Relaxed structures: P63/mmc Ru(10-10) on Pmmn Cu3Al(100)

4 cells of Ru(10-10) on 2 of Cu3Al(100), with [1-21-3] along [010]; the film is strained by +4.0% and −4.3% in the plane and +0.7% along its normal. The learned potential PET-MAD placed the film on the substrate, for up to three pairs of terminations. DFT then relaxed up to 6 Å on each side of the interface, with the rest of the substrate held and the rest of the film rigid, and the same atoms of each slab alone.

The interface (Al12Cu36Ru40), relaxed in r2SCAN+rVV10:
88
Lattice="0 5.0961 0 -8.9964 0 0 0 0 35.84" pbc="T T F"
Al -5.239 2.546 6.7
Al -0.741 2.546 6.7
Cu -7.488 1.272 6.792
Cu -2.99 1.272 6.792
Cu -7.492 3.82 6.793
Cu -2.994 3.82 6.793
Cu -5.243 5.094 6.792
Cu -0.745 5.094 6.792
Al -8.262 0 8.856
Al -3.764 0 8.856
Cu -6.018 1.283 8.866
Cu -1.52 1.283 8.866
Cu -8.276 2.546 8.87
Cu -3.778 2.546 8.87
Cu -6.02 3.812 8.864
Cu -1.522 3.812 8.864
Cu -7.493 1.27 10.936
Cu -2.995 1.27 10.936
Al -5.253 2.549 10.938
Al -0.755 2.549 10.938
Cu -7.493 3.824 10.936
Cu -2.994 3.824 10.936
Cu -5.249 5.095 10.933
Cu -0.75 5.095 10.933
Al -8.263 0.007 13.007
Cu -6.032 1.264 13.024
Cu -1.522 1.28 13.009
Cu -8.262 2.534 13.027
Cu -3.755 2.555 13.002
Cu -6.018 3.827 13.006
Cu -1.539 3.803 13.03
Al -3.78 5.08 13.036
Cu -2.99 1.271 15.037
Al -5.247 2.538 15.011
Cu -7.494 3.817 15.035
Cu -0.747 5.089 15.024
Cu -5.222 0.031 15.205
Cu -7.461 1.29 15.191
Al -0.714 2.577 15.179
Cu -2.952 3.866 15.207
Cu -1.589 1.163 17.009
Cu -3.847 2.427 17.007
Cu -6.079 3.68 17.012
Al -8.329 4.977 17.043
Cu -6.069 1.17 17.52
Cu -8.318 2.435 17.531
Cu -1.59 3.699 17.52
Al -3.829 4.983 17.547
Ru -0.461 0.531 19.201
Ru -2.706 1.799 19.203
Ru -4.949 3.082 19.212
Ru -7.192 4.348 19.205
Ru -4.964 0.54 19.928
Ru -7.205 1.793 19.916
Ru -0.448 3.083 19.908
Ru -2.693 4.336 19.928
Ru -1.579 1.169 21.471
Ru -3.827 2.437 21.471
Ru -6.078 3.707 21.475
Ru -8.326 4.987 21.46
Ru -6.079 1.159 22.235
Ru -8.327 2.437 22.232
Ru -1.576 3.717 22.234
Ru -3.828 4.985 22.231
Ru -0.453 0.526 23.814
Ru -2.702 1.8 23.804
Ru -4.953 3.076 23.806
Ru -7.203 4.351 23.814
Ru -4.953 0.526 24.578
Ru -7.202 1.8 24.578
Ru -0.455 3.075 24.578
Ru -2.704 4.348 24.578
Ru -1.58 1.165 26.165
Ru -3.829 2.439 26.165
Ru -6.078 3.713 26.165
Ru -8.327 4.987 26.165
Ru -6.074 1.168 26.943
Ru -8.323 2.442 26.943
Ru -1.575 3.716 26.943
Ru -3.825 4.99 26.943
Ru -0.456 0.527 28.475
Ru -2.705 1.801 28.475
Ru -4.954 3.075 28.475
Ru -7.203 4.349 28.475
Ru -4.954 0.525 29.132
Ru -7.203 1.8 29.132
Ru -0.456 3.074 29.132
Ru -2.705 4.348 29.132

The strained slab of P63/mmc Ru(10-10) alone (Ru40), relaxed in r2SCAN+rVV10:
40
Lattice="0 5.0961 0 -8.9964 0 0 0 0 23.04" pbc="T T F"
Ru -0.458 0.52 6.605
Ru -2.707 1.794 6.605
Ru -4.956 3.068 6.605
Ru -7.205 4.342 6.605
Ru -4.956 0.52 7.228
Ru -7.205 1.794 7.228
Ru -0.458 3.068 7.228
Ru -2.707 4.342 7.228
Ru -1.583 1.157 8.805
Ru -3.832 2.431 8.805
Ru -6.081 3.705 8.805
Ru -8.33 4.979 8.805
Ru -6.08 1.158 9.558
Ru -8.329 2.432 9.558
Ru -1.582 3.706 9.558
Ru -3.831 4.98 9.558
Ru -0.457 0.521 11.154
Ru -2.706 1.795 11.154
Ru -4.955 3.069 11.154
Ru -7.205 4.343 11.154
Ru -4.957 0.519 11.904
Ru -7.206 1.793 11.904
Ru -0.458 3.067 11.904
Ru -2.707 4.341 11.904
Ru -1.584 1.158 13.49
Ru -3.833 2.432 13.49
Ru -6.082 3.706 13.49
Ru -8.331 4.98 13.49
Ru -6.077 1.161 14.268
Ru -8.326 2.434 14.268
Ru -1.579 3.708 14.268
Ru -3.828 4.982 14.268
Ru -0.459 0.52 15.8
Ru -2.708 1.794 15.8
Ru -4.957 3.068 15.8
Ru -7.207 4.342 15.8
Ru -4.958 0.518 16.458
Ru -7.207 1.792 16.458
Ru -0.46 3.066 16.458
Ru -2.709 4.34 16.458
